Relaxed structures from a DFT study of Ni(iPr-amd)2 adsorbed on Ni/Si-terminated NiSi(111) precovered with 2.6 H per nm²

They can include metastable forms and reference structures, such as a clean host or a free molecule. Learned potentials proposed many of the starting structures, and made any amorphous part.

A slab (C16H38N4Ni57Si64), relaxed in rev-vdW-DF2 with the first 68 atoms held:
179
Lattice="12.7812 0 0 -2.3901 12.0786 0 0 0 27.5" pbc="T T F"
Si 12.391 1.375 6
Si 5.402 4.395 6
Si 11.195 7.415 6
Si 4.207 10.434 6
Ni 7.761 0.351 6.214
Ni 0.773 3.371 6.214
Ni 6.566 6.391 6.214
Ni -0.422 9.41 6.214
Si 2.795 2.331 6.349
Si 8.588 5.351 6.349
Si 1.6 8.37 6.349
Si 7.393 11.39 6.349
Si 8.068 2.721 6.425
Si 1.08 5.741 6.425
Si 6.873 8.76 6.425
Si -0.115 11.78 6.425
Ni 10.09 1.681 6.56
Ni 3.102 4.701 6.56
Ni 8.895 7.721 6.56
Ni 1.907 10.74 6.56
Si 5.46 0.657 6.774
Si 11.253 3.677 6.774
Si 4.265 6.697 6.774
Si 10.058 9.716 6.774
Ni 4.741 2.824 7.511
Ni 10.534 5.844 7.511
Ni 3.546 8.863 7.511
Ni 9.339 11.883 7.511
Ni 1.213 1.257 7.78
Ni 7.007 4.277 7.78
Ni 0.018 7.296 7.78
Ni 5.811 10.316 7.78
Si 7.483 0.404 8.517
Si 0.494 3.424 8.517
Si 6.288 6.443 8.517
Si -0.701 9.463 8.517
Ni 8.646 2.4 8.731
Ni 1.658 5.42 8.731
Ni 7.451 8.439 8.731
Ni 0.463 11.459 8.731
Si 10.668 1.36 8.866
Si 3.16 1.75 8.942
Si 3.68 4.379 8.866
Si 8.953 4.77 8.942
Si 9.473 7.399 8.866
Si 1.965 7.789 8.942
Si 2.485 10.419 8.866
Si 7.758 10.809 8.942
Ni 5.182 0.71 9.077
Ni 10.975 3.73 9.077
Ni 3.987 6.749 9.077
Ni 9.78 9.769 9.077
Si 6.345 2.706 9.291
Si -0.643 5.725 9.291
Si 5.15 8.745 9.291
Si -1.838 11.765 9.291
Ni -0.167 1.853 10.028
Ni 5.627 4.873 10.028
Ni -1.362 7.892 10.028
Ni 4.432 10.912 10.028
Ni 9.087 0.286 10.296
Ni 2.099 3.305 10.296
Ni 7.892 6.325 10.296
Ni 0.903 9.345 10.296
Si 8.368 2.453 11.033
Si 1.38 5.472 11.033
Si 7.173 8.492 11.033
Si 0.185 11.512 11.033
Ni 9.496 4.461 11.233
Ni 8.333 10.508 11.237
Ni 3.725 1.462 11.279
Ni 2.56 7.476 11.261
Si 5.73 0.37 11.446
Si 11.53 3.396 11.411
Si 4.043 3.819 11.405
Si 10.354 9.445 11.401
Si 2.853 9.843 11.422
Si 11.032 0.791 11.459
Ni 6.049 2.736 11.523
Si 4.606 6.417 11.457
Si 9.819 6.833 11.459
Ni -0.936 5.764 11.582
Ni 4.88 8.77 11.594
Ni -2.123 11.804 11.581
Si 0.254 7.748 11.744
Si 6.057 10.772 11.721
Si 1.433 1.717 11.759
Si 7.208 4.776 11.967
Ni 0.69 3.895 12.57
Ni -0.475 9.934 12.558
Ni 7.617 0.923 12.668
Ni 6.505 6.939 12.724
Ni 9.922 2.351 12.812
Ni 2.958 5.323 12.835
Ni 8.742 8.406 12.821
Ni 1.738 11.363 12.811
Ni 4.469 3.312 13.566
Si 9.287 4.467 13.58
Si 2.175 7.38 13.617
Ni 3.306 9.452 13.625
Si 7.933 10.43 13.623
Ni 11.475 0.424 13.668
Si 3.296 1.27 13.672
Si 6.641 2.676 13.743
Ni 10.316 6.507 13.671
Ni 0.986 1.556 13.917
Ni -0.146 7.623 13.906
Si 10.711 8.866 13.923
Ni 5.603 10.698 13.852
Si 11.857 2.806 13.986
Si -0.535 5.357 13.956
Si 4.919 5.589 13.954
Si 5.279 8.485 13.987
Si -1.754 11.375 13.951
Si 3.615 11.779 14.056
Si 9.271 0.571 14.24
Si 2.276 3.534 14.243
Si 1.112 9.624 14.26
Ni 7.144 4.806 14.427
Si 8.212 6.98 14.588
H 5.771 0.309 15.421
Ni 5.91 6.922 15.455
H 9.42 3.175 15.594
H 9.045 0.792 15.711
H 1.985 3.845 15.692
H 0.845 9.94 15.714
H 2.317 6.313 15.85
N 8.75 7.689 16.18
H 5.187 10.572 16.154
H 10.252 6.3 16.307
N 6.939 4.292 16.395
H -1.401 8.622 16.433
H 7.433 2.22 16.62
H 3.21 7.642 16.621
H 4.054 3.02 16.711
C 9.233 3.363 16.657
N 4.976 5.534 16.653
C 5.663 4.398 16.828
C 2.734 6.668 16.803
N 6.6 8.289 16.778
H 9.6 4.365 16.904
C 7.881 8.517 16.864
C 7.759 3.21 17.009
C 9.879 7.101 16.971
H 9.337 10.068 17.006
H 9.831 2.626 17.216
C 5.303 10.467 17.245
H 5.551 2.267 17.26
H 3.16 4.674 17.311
C 11.086 7.995 17.286
C 4.937 3.168 17.353
C 3.689 5.638 17.385
H 4.687 8.458 17.441
H 1.887 6.821 17.491
H -0.837 7.343 17.518
C 5.614 9.017 17.622
C 8.505 9.676 17.606
H 6.061 11.191 17.574
H 4.343 10.759 17.701
H 7.788 10.484 17.762
H 8.422 5.901 18.041
H 10.917 8.645 18.156
C 9.333 6.473 18.256
H 4.584 3.251 18.389
C 7.679 3.182 18.549
H 8.905 9.379 18.586
H 10.083 5.806 18.708
H 8.239 2.306 18.913
C 3.933 5.92 18.876
H 6.665 3.111 18.952
H 8.15 4.078 18.976
H 4.234 6.962 19.033
H 9.089 7.243 19.005
C 5.926 8.879 19.12
H 4.719 5.275 19.294
H 3.006 5.748 19.445
H 6.248 7.856 19.363
H 6.706 9.577 19.451
H 5.019 9.104 19.701

A slab (C16H38N4Ni57Si64), relaxed in rev-vdW-DF2 with the first 68 atoms held:
179
Lattice="12.7812 0 0 -2.3901 12.0786 0 0 0 27.5" pbc="T T F"
Si 12.391 1.375 6
Si 5.402 4.395 6
Si 11.195 7.415 6
Si 4.207 10.434 6
Ni 7.761 0.351 6.214
Ni 0.773 3.371 6.214
Ni 6.566 6.391 6.214
Ni -0.422 9.41 6.214
Si 2.795 2.331 6.349
Si 8.588 5.351 6.349
Si 1.6 8.37 6.349
Si 7.393 11.39 6.349
Si 8.068 2.721 6.425
Si 1.08 5.741 6.425
Si 6.873 8.76 6.425
Si -0.115 11.78 6.425
Ni 10.09 1.681 6.56
Ni 3.102 4.701 6.56
Ni 8.895 7.721 6.56
Ni 1.907 10.74 6.56
Si 5.46 0.657 6.774
Si 11.253 3.677 6.774
Si 4.265 6.697 6.774
Si 10.058 9.716 6.774
Ni 4.741 2.824 7.511
Ni 10.534 5.844 7.511
Ni 3.546 8.863 7.511
Ni 9.339 11.883 7.511
Ni 1.213 1.257 7.78
Ni 7.007 4.277 7.78
Ni 0.018 7.296 7.78
Ni 5.811 10.316 7.78
Si 7.483 0.404 8.517
Si 0.494 3.424 8.517
Si 6.288 6.443 8.517
Si -0.701 9.463 8.517
Ni 8.646 2.4 8.731
Ni 1.658 5.42 8.731
Ni 7.451 8.439 8.731
Ni 0.463 11.459 8.731
Si 10.668 1.36 8.866
Si 3.16 1.75 8.942
Si 3.68 4.379 8.866
Si 8.953 4.77 8.942
Si 9.473 7.399 8.866
Si 1.965 7.789 8.942
Si 2.485 10.419 8.866
Si 7.758 10.809 8.942
Ni 5.182 0.71 9.077
Ni 10.975 3.73 9.077
Ni 3.987 6.749 9.077
Ni 9.78 9.769 9.077
Si 6.345 2.706 9.291
Si -0.643 5.725 9.291
Si 5.15 8.745 9.291
Si -1.838 11.765 9.291
Ni -0.167 1.853 10.028
Ni 5.627 4.873 10.028
Ni -1.362 7.892 10.028
Ni 4.432 10.912 10.028
Ni 9.087 0.286 10.296
Ni 2.099 3.305 10.296
Ni 7.892 6.325 10.296
Ni 0.903 9.345 10.296
Si 8.368 2.453 11.033
Si 1.38 5.472 11.033
Si 7.173 8.492 11.033
Si 0.185 11.512 11.033
Ni 3.727 1.424 11.209
Ni 2.541 7.477 11.24
Ni 9.54 4.463 11.306
Ni 8.326 10.501 11.26
Si 5.749 0.37 11.41
Si 11.041 0.783 11.429
Si 11.588 3.424 11.449
Si 4.556 6.411 11.441
Si 10.33 9.416 11.427
Si 4.02 3.801 11.481
Si 9.849 6.812 11.492
Ni 4.857 8.772 11.55
Si 2.848 9.838 11.45
Ni 6.057 2.744 11.574
Ni -0.905 5.759 11.576
Ni -2.116 11.798 11.584
Si 7.231 4.73 11.726
Si 0.254 7.752 11.736
Si 6.04 10.766 11.75
Si 1.429 1.754 11.793
Ni 7.688 0.878 12.548
Ni -0.508 9.952 12.566
Ni 6.446 6.916 12.718
Ni 9.939 2.309 12.789
Ni 0.674 4.005 12.766
Ni 1.763 11.385 12.805
Ni 2.97 5.368 12.894
Ni 8.729 8.348 12.868
Ni 11.5 0.439 13.644
Si 3.391 1.309 13.579
Si 2.219 7.474 13.615
Si 7.968 10.447 13.631
Ni 4.524 3.422 13.681
Si 9.157 4.346 13.682
H 1.529 5.111 13.658
Ni 10.368 6.465 13.721
Ni 3.334 9.528 13.678
Si 6.469 2.315 13.931
Ni 6.838 4.56 13.883
Ni -0.157 7.678 13.877
Si 5.322 8.515 13.852
Ni 5.632 10.729 13.917
Ni 1.045 1.624 13.979
Si 11.837 2.793 14.002
Si 10.679 8.859 13.986
Si -1.714 11.424 13.955
Si 3.684 11.897 14.004
Si 4.881 5.732 14.148
Si 9.27 0.596 14.232
Si 1.089 9.661 14.237
Si 8.149 6.516 14.278
Si 2.406 3.41 14.408
Si -0.515 5.424 14.43
Ni 10.59 4.113 15.405
H 4.682 6.205 15.574
H 7.977 8.706 15.622
H 8.98 0.926 15.673
H 0.822 9.972 15.692
H 11.337 0.906 16.081
N 0.186 5.459 16.12
N 8.139 6.721 16.067
H -0.043 7.494 16.077
H 2.482 6.982 16.287
H 7.069 2.788 16.586
C 7.914 8.12 16.555
N 9.04 4.625 16.702
H 5.729 7.911 16.653
C 0.363 6.764 16.812
N -0.575 3.396 16.858
C 0.369 4.304 16.861
C 8.259 5.656 16.943
H 10.025 8.498 16.903
H 0.724 1.76 17.008
H 9.572 2.678 16.994
H 6.35 9.537 16.984
H 2.463 4.739 17.072
C 1.795 7.217 17.116
C 11.543 0.978 17.158
C 6.539 8.464 17.151
H 1.799 8.31 17.251
C 9.067 8.607 17.432
H 11.969 0.009 17.465
C -0.232 2.073 17.473
C 8.933 3.391 17.539
C 7.554 2.716 17.571
C 1.685 4.184 17.605
H 10.595 1.112 17.698
H 2.008 3.14 17.685
H 8.922 9.674 17.664
H 7.69 1.646 17.794
H 6.322 5.861 17.831
H 11.22 6.536 17.795
H 2.195 6.766 18.035
C -0.533 6.827 18.05
C 7.366 5.749 18.16
H 6.475 8.278 18.232
H 6.865 3.124 18.322
H 9.133 8.061 18.386
H -0.543 7.85 18.458
H 1.606 4.593 18.625
H 10.579 3.981 18.821
H 7.436 4.886 18.814
H -0.172 6.154 18.845
H 7.624 6.636 18.752
C 9.571 3.558 18.92
C -0.047 2.111 19.003
H 0.523 1.22 19.309
H 9.651 2.574 19.405
H 0.49 2.992 19.369
H 11.765 2.076 19.514
H 8.993 4.205 19.592

A slab (C16H38N4Ni57Si64), relaxed in rev-vdW-DF2 with the first 68 atoms held:
179
Lattice="12.7812 0 0 -2.3901 12.0786 0 0 0 27.5" pbc="T T F"
Si 12.391 1.375 6
Si 5.402 4.395 6
Si 11.195 7.415 6
Si 4.207 10.434 6
Ni 7.761 0.351 6.214
Ni 0.773 3.371 6.214
Ni 6.566 6.391 6.214
Ni -0.422 9.41 6.214
Si 2.795 2.331 6.349
Si 8.588 5.351 6.349
Si 1.6 8.37 6.349
Si 7.393 11.39 6.349
Si 8.068 2.721 6.425
Si 1.08 5.741 6.425
Si 6.873 8.76 6.425
Si -0.115 11.78 6.425
Ni 10.09 1.681 6.56
Ni 3.102 4.701 6.56
Ni 8.895 7.721 6.56
Ni 1.907 10.74 6.56
Si 5.46 0.657 6.774
Si 11.253 3.677 6.774
Si 4.265 6.697 6.774
Si 10.058 9.716 6.774
Ni 4.741 2.824 7.511
Ni 10.534 5.844 7.511
Ni 3.546 8.863 7.511
Ni 9.339 11.883 7.511
Ni 1.213 1.257 7.78
Ni 7.007 4.277 7.78
Ni 0.018 7.296 7.78
Ni 5.811 10.316 7.78
Si 7.483 0.404 8.517
Si 0.494 3.424 8.517
Si 6.288 6.443 8.517
Si -0.701 9.463 8.517
Ni 8.646 2.4 8.731
Ni 1.658 5.42 8.731
Ni 7.451 8.439 8.731
Ni 0.463 11.459 8.731
Si 10.668 1.36 8.866
Si 3.16 1.75 8.942
Si 3.68 4.379 8.866
Si 8.953 4.77 8.942
Si 9.473 7.399 8.866
Si 1.965 7.789 8.942
Si 2.485 10.419 8.866
Si 7.758 10.809 8.942
Ni 5.182 0.71 9.077
Ni 10.975 3.73 9.077
Ni 3.987 6.749 9.077
Ni 9.78 9.769 9.077
Si 6.345 2.706 9.291
Si -0.643 5.725 9.291
Si 5.15 8.745 9.291
Si -1.838 11.765 9.291
Ni -0.167 1.853 10.028
Ni 5.627 4.873 10.028
Ni -1.362 7.892 10.028
Ni 4.432 10.912 10.028
Ni 9.087 0.286 10.296
Ni 2.099 3.305 10.296
Ni 7.892 6.325 10.296
Ni 0.903 9.345 10.296
Si 8.368 2.453 11.033
Si 1.38 5.472 11.033
Si 7.173 8.492 11.033
Si 0.185 11.512 11.033
Ni 9.492 4.465 11.241
Ni 3.74 1.46 11.27
Ni 2.555 7.473 11.254
Ni 8.324 10.515 11.265
Si 5.754 0.37 11.416
Si 11.027 0.8 11.429
Si 11.521 3.404 11.421
Si 4.044 3.827 11.408
Si 10.344 9.438 11.407
Si 2.855 9.837 11.446
Ni 6.054 2.739 11.542
Ni -0.942 5.762 11.545
Si 4.603 6.422 11.454
Si 9.818 6.829 11.463
Ni 4.877 8.77 11.599
Ni -2.12 11.8 11.578
Si 1.452 1.705 11.737
Si 0.253 7.746 11.74
Si 6.033 10.785 11.744
Si 7.206 4.766 11.976
Ni 7.675 0.92 12.601
Ni 0.647 3.884 12.64
Ni -0.479 9.941 12.553
Ni 6.497 6.949 12.734
Ni 9.948 2.356 12.822
Ni 2.942 5.335 12.834
Ni 8.732 8.382 12.835
Ni 1.743 11.382 12.802
Ni 11.488 0.382 13.613
Ni 4.461 3.353 13.581
Si 9.254 4.45 13.602
Si 2.185 7.419 13.608
Si 7.919 10.408 13.647
Si 3.335 1.304 13.662
Ni 10.359 6.474 13.659
Ni 3.317 9.494 13.66
Si 6.531 2.494 13.826
Si -0.371 5.516 13.85
Ni 1.024 1.504 13.883
Ni -0.135 7.729 13.907
Si 10.687 8.869 13.932
Ni 5.594 10.741 13.897
Si 4.889 5.623 13.953
Si 5.299 8.512 13.993
Si -1.765 11.346 13.959
Si 3.638 11.887 13.954
Si 11.857 2.688 14.079
Si 9.313 0.589 14.23
Si 2.257 3.534 14.25
Si 1.112 9.68 14.269
Ni 7.049 4.708 14.39
Si 8.223 6.863 14.566
H 11.687 3.266 15.466
Ni 5.902 6.918 15.454
H 9.269 3.146 15.608
H 9.056 0.8 15.695
H 1.975 3.833 15.704
H 0.855 10.028 15.719
H 2.278 6.442 15.869
N 8.773 7.542 16.169
H 5.228 10.587 16.198
H 10.204 6.081 16.32
N 6.82 4.236 16.383
H -1.308 8.317 16.397
H 7.27 2.152 16.624
H 3.242 7.737 16.611
H 3.875 3.096 16.75
C 9.085 3.274 16.681
N 4.915 5.562 16.652
C 5.553 4.399 16.825
C 2.724 6.789 16.813
N 6.656 8.253 16.769
C 7.947 8.42 16.846
C 7.606 3.14 17.015
H 9.472 4.251 16.986
C 9.874 6.912 16.969
H 9.47 9.906 16.955
H 5.353 2.275 17.25
H 9.663 2.496 17.201
H 3.07 4.781 17.33
C 11.13 7.743 17.27
C 5.444 10.479 17.273
C 4.783 3.202 17.364
C 3.64 5.723 17.392
H -0.84 7.047 17.536
H 1.895 6.99 17.509
H 4.762 8.492 17.468
H 6.265 11.164 17.521
C 5.713 9.016 17.633
C 8.632 9.555 17.572
H 7.953 10.393 17.734
H 4.548 10.818 17.819
H 8.353 5.82 18.068
H 10.993 8.432 18.114
C 9.299 6.34 18.268
H 4.462 3.296 18.41
H 9.035 9.247 18.546
C 7.51 3.112 18.555
H 10.009 5.637 18.73
H 8.134 2.285 18.928
H 6.501 2.96 18.947
C 3.907 6.002 18.881
H 7.902 4.044 18.982
H 4.258 7.029 19.03
H 9.106 7.137 19.004
C 6.049 8.858 19.124
H 4.666 5.323 19.296
H 6.336 7.823 19.356
H 6.86 9.525 19.443
H 2.977 5.876 19.457
H 5.162 9.114 19.724

A slab (C16H38N4Ni57Si64), relaxed in rev-vdW-DF2 with the first 68 atoms held:
179
Lattice="12.7812 0 0 -2.3901 12.0786 0 0 0 27.5" pbc="T T F"
Si 12.391 1.375 6
Si 5.402 4.395 6
Si 11.195 7.415 6
Si 4.207 10.434 6
Ni 7.761 0.351 6.214
Ni 0.773 3.371 6.214
Ni 6.566 6.391 6.214
Ni -0.422 9.41 6.214
Si 2.795 2.331 6.349
Si 8.588 5.351 6.349
Si 1.6 8.37 6.349
Si 7.393 11.39 6.349
Si 8.068 2.721 6.425
Si 1.08 5.741 6.425
Si 6.873 8.76 6.425
Si -0.115 11.78 6.425
Ni 10.09 1.681 6.56
Ni 3.102 4.701 6.56
Ni 8.895 7.721 6.56
Ni 1.907 10.74 6.56
Si 5.46 0.657 6.774
Si 11.253 3.677 6.774
Si 4.265 6.697 6.774
Si 10.058 9.716 6.774
Ni 4.741 2.824 7.511
Ni 10.534 5.844 7.511
Ni 3.546 8.863 7.511
Ni 9.339 11.883 7.511
Ni 1.213 1.257 7.78
Ni 7.007 4.277 7.78
Ni 0.018 7.296 7.78
Ni 5.811 10.316 7.78
Si 7.483 0.404 8.517
Si 0.494 3.424 8.517
Si 6.288 6.443 8.517
Si -0.701 9.463 8.517
Ni 8.646 2.4 8.731
Ni 1.658 5.42 8.731
Ni 7.451 8.439 8.731
Ni 0.463 11.459 8.731
Si 10.668 1.36 8.866
Si 3.16 1.75 8.942
Si 3.68 4.379 8.866
Si 8.953 4.77 8.942
Si 9.473 7.399 8.866
Si 1.965 7.789 8.942
Si 2.485 10.419 8.866
Si 7.758 10.809 8.942
Ni 5.182 0.71 9.077
Ni 10.975 3.73 9.077
Ni 3.987 6.749 9.077
Ni 9.78 9.769 9.077
Si 6.345 2.706 9.291
Si -0.643 5.725 9.291
Si 5.15 8.745 9.291
Si -1.838 11.765 9.291
Ni -0.167 1.853 10.028
Ni 5.627 4.873 10.028
Ni -1.362 7.892 10.028
Ni 4.432 10.912 10.028
Ni 9.087 0.286 10.296
Ni 2.099 3.305 10.296
Ni 7.892 6.325 10.296
Ni 0.903 9.345 10.296
Si 8.368 2.453 11.033
Si 1.38 5.472 11.033
Si 7.173 8.492 11.033
Si 0.185 11.512 11.033
Ni 3.73 1.459 11.258
Ni 9.495 4.464 11.253
Ni 2.558 7.472 11.253
Ni 8.327 10.511 11.259
Si 5.734 0.36 11.418
Si 11.033 0.792 11.431
Si 11.538 3.405 11.418
Si 4.041 3.829 11.401
Si 9.817 6.837 11.449
Si 10.342 9.439 11.407
Ni 6.045 2.735 11.545
Si 4.612 6.432 11.451
Si 2.848 9.842 11.457
Ni -0.93 5.769 11.578
Ni 4.876 8.78 11.603
Ni -2.106 11.814 11.619
Si 0.257 7.751 11.737
Si 6.04 10.783 11.736
Si 1.443 1.715 11.759
Si 7.191 4.766 11.968
Ni 7.669 0.906 12.562
Ni 0.711 3.882 12.564
Ni -0.489 9.93 12.557
Ni 6.5 6.958 12.737
Ni 9.94 2.348 12.807
Ni 2.957 5.343 12.827
Ni 8.732 8.387 12.831
Ni 1.722 11.39 12.824
Ni 11.447 0.418 13.636
Si 3.41 1.362 13.634
Ni 4.487 3.398 13.583
Si 9.222 4.439 13.6
Ni 10.316 6.456 13.642
Si 2.189 7.41 13.615
Si 7.9 10.41 13.643
Ni 3.298 9.499 13.671
Si 6.514 2.445 13.835
Ni 1.016 1.505 13.944
Si -0.527 5.326 13.945
Ni -0.146 7.598 13.892
Si 10.703 8.806 13.939
Ni 5.573 10.731 13.878
Si 11.878 2.783 14.002
Si 4.898 5.651 13.957
Si 5.276 8.505 14.003
Si -1.899 11.255 13.964
Si 3.636 11.909 13.972
Si 9.262 0.583 14.215
Si 2.274 3.561 14.242
Si 1.081 9.621 14.252
Ni 7.033 4.673 14.385
Si 8.209 6.855 14.56
H 1.484 0.19 14.85
Ni 5.903 6.927 15.471
H 9.311 3.184 15.621
H 8.998 0.818 15.673
H 1.994 3.877 15.691
H 0.811 9.923 15.709
H 2.33 6.455 15.888
N 8.774 7.52 16.163
H 5.252 10.613 16.195
H 10.144 6.004 16.338
N 6.844 4.221 16.391
H -1.275 8.172 16.41
H 7.291 2.132 16.595
H 3.289 7.75 16.639
C 9.111 3.247 16.698
N 4.954 5.564 16.68
H 3.881 3.115 16.756
C 5.58 4.393 16.838
C 2.769 6.801 16.836
N 6.673 8.271 16.772
C 7.967 8.418 16.839
H 9.528 9.865 16.938
C 7.624 3.111 17.009
C 9.84 6.85 16.978
H 9.508 4.195 17.072
H 5.354 2.266 17.226
H 9.67 2.428 17.174
C 11.123 7.633 17.288
C 5.498 10.516 17.264
C 4.796 3.198 17.363
H 3.106 4.795 17.365
C 3.68 5.734 17.421
H 1.934 7.001 17.526
H 4.789 8.542 17.487
H 6.341 11.187 17.477
H -0.882 6.909 17.584
C 5.749 9.054 17.637
C 8.678 9.542 17.556
H 8.022 10.399 17.711
H 4.627 10.882 17.832
H 8.277 5.801 18.06
H 11 8.345 18.115
C 9.227 6.308 18.273
H 4.487 3.278 18.414
C 7.516 3.05 18.547
H 9.072 9.231 18.535
H 9.915 5.6 18.76
H 8.171 2.244 18.912
H 6.511 2.847 18.928
C 3.957 6.017 18.906
H 7.864 3.991 18.995
H 4.343 7.034 19.046
H 9.034 7.119 18.993
C 6.096 8.908 19.127
H 4.693 5.317 19.326
H 6.383 7.874 19.367
H 6.911 9.576 19.435
H 3.025 5.927 19.485
H 5.214 9.17 19.731

A slab (C16H38N4Ni57Si64, net moment 0.3 μB), relaxed in rev-vdW-DF2 with the first 68 atoms held:
179
Lattice="12.7812 0 0 -2.3901 12.0786 0 0 0 27.5" pbc="T T F"
Si 12.391 1.375 6
Si 5.402 4.395 6
Si 11.195 7.415 6
Si 4.207 10.434 6
Ni 7.761 0.351 6.214
Ni 0.773 3.371 6.214
Ni 6.566 6.391 6.214
Ni -0.422 9.41 6.214
Si 2.795 2.331 6.349
Si 8.588 5.351 6.349
Si 1.6 8.37 6.349
Si 7.393 11.39 6.349
Si 8.068 2.721 6.425
Si 1.08 5.741 6.425
Si 6.873 8.76 6.425
Si -0.115 11.78 6.425
Ni 10.09 1.681 6.56
Ni 3.102 4.701 6.56
Ni 8.895 7.721 6.56
Ni 1.907 10.74 6.56
Si 5.46 0.657 6.774
Si 11.253 3.677 6.774
Si 4.265 6.697 6.774
Si 10.058 9.716 6.774
Ni 4.741 2.824 7.511
Ni 10.534 5.844 7.511
Ni 3.546 8.863 7.511
Ni 9.339 11.883 7.511
Ni 1.213 1.257 7.78
Ni 7.007 4.277 7.78
Ni 0.018 7.296 7.78
Ni 5.811 10.316 7.78
Si 7.483 0.404 8.517
Si 0.494 3.424 8.517
Si 6.288 6.443 8.517
Si -0.701 9.463 8.517
Ni 8.646 2.4 8.731
Ni 1.658 5.42 8.731
Ni 7.451 8.439 8.731
Ni 0.463 11.459 8.731
Si 10.668 1.36 8.866
Si 3.16 1.75 8.942
Si 3.68 4.379 8.866
Si 8.953 4.77 8.942
Si 9.473 7.399 8.866
Si 1.965 7.789 8.942
Si 2.485 10.419 8.866
Si 7.758 10.809 8.942
Ni 5.182 0.71 9.077
Ni 10.975 3.73 9.077
Ni 3.987 6.749 9.077
Ni 9.78 9.769 9.077
Si 6.345 2.706 9.291
Si -0.643 5.725 9.291
Si 5.15 8.745 9.291
Si -1.838 11.765 9.291
Ni -0.167 1.853 10.028
Ni 5.627 4.873 10.028
Ni -1.362 7.892 10.028
Ni 4.432 10.912 10.028
Ni 9.087 0.286 10.296
Ni 2.099 3.305 10.296
Ni 7.892 6.325 10.296
Ni 0.903 9.345 10.296
Si 8.368 2.453 11.033
Si 1.38 5.472 11.033
Si 7.173 8.492 11.033
Si 0.185 11.512 11.033
Ni 3.723 1.444 11.264
Ni 9.516 4.464 11.263
Ni 2.527 7.484 11.258
Ni 8.32 10.504 11.265
Si 5.741 0.369 11.431
Si 11.538 3.392 11.427
Si 4.55 6.41 11.429
Si 10.338 9.427 11.431
Si 11.023 0.79 11.46
Si 4.034 3.808 11.465
Si 9.829 6.827 11.468
Si 2.84 9.848 11.466
Ni 6.055 2.742 11.584
Ni -0.931 5.763 11.588
Ni 4.86 8.782 11.585
Ni -2.128 11.801 11.581
Si 1.437 1.718 11.759
Si 7.229 4.737 11.759
Si 0.24 7.756 11.757
Si 6.034 10.775 11.761
Ni 7.683 0.877 12.57
Ni 0.699 3.901 12.574
Ni 6.493 6.92 12.575
Ni -0.501 9.938 12.571
Ni 9.929 2.343 12.837
Ni 2.94 5.361 12.84
Ni 8.733 8.38 12.839
Ni 1.745 11.402 12.841
Si 2.16 7.408 13.646
Ni 11.48 0.424 13.667
Si 3.357 1.369 13.663
Ni 4.495 3.441 13.677
Si 9.154 4.387 13.659
Ni 10.29 6.463 13.684
Ni 3.296 9.484 13.681
Si 7.958 10.425 13.663
Ni 1.02 1.579 13.919
Si 6.443 2.322 13.945
Ni 6.817 4.596 13.923
Ni -0.18 7.615 13.92
Ni 5.616 10.63 13.924
Si -1.747 11.382 13.939
Si 11.873 2.806 13.994
Si -0.549 5.342 13.958
Si 4.886 5.819 13.995
Si 5.232 8.356 13.951
Si 10.672 8.838 14.012
Si 3.687 11.857 14.01
Si 9.258 0.571 14.258
Si 2.271 3.594 14.271
Si 8.07 6.612 14.27
Si 1.073 9.628 14.258
H 8.987 0.87 15.711
H 1.993 3.882 15.731
H 7.804 6.914 15.725
H 0.8 9.93 15.714
H 2.825 6.587 16.311
H 4.822 3.391 16.541
H 9.973 4.217 16.52
H 11.856 1.44 16.636
H -1.285 12.066 16.672
H 9.119 11.785 16.81
H 1.732 7.87 16.883
H 4.384 0.953 17.009
H 10.209 2.535 17.047
H 0.703 11.815 17.082
C 2.589 7.242 17.164
C 11.95 0.58 17.312
H 4.353 4.918 17.296
H 3.451 7.908 17.331
C 9.944 3.541 17.39
H 11.139 6.634 17.351
C 4.917 3.989 17.459
C 0.629 0.315 17.624
H 5.981 4.25 17.581
H -0.161 7.573 17.61
C 3.605 0.519 17.654
H 8.907 3.511 17.762
N -0.52 4.248 18.012
C -0.773 6.758 18.012
N 1.312 1.515 18.106
C 2.648 1.586 18.111
C 0.014 5.478 18.073
H 11.375 0.776 18.227
N 1.333 5.348 18.179
H 10.653 10.344 18.244
Ni 1.245 3.467 18.264
C 2.314 6.402 18.415
H 4.108 0.042 18.51
N 3.011 2.801 18.523
C 10.882 4.053 18.484
H 3.245 5.867 18.637
C -1.639 11.249 18.641
H 5 2.275 18.722
C 4.402 3.204 18.669
H 10.493 5.042 18.786
H -0.592 11.001 18.865
H -1.134 7.06 19.008
H 1.148 7.934 19.48
H 11.367 2.222 19.569
C 2.003 7.264 19.646
H -2.133 11.53 19.584
C 10.879 3.188 19.748
H 2.875 7.891 19.888
C 4.611 3.926 20.004
H 9.848 3.004 20.087
H 5.666 4.219 20.119
H 3.993 4.83 20.08
H 1.784 6.629 20.517
H 11.428 3.691 20.558
H 4.337 3.266 20.839
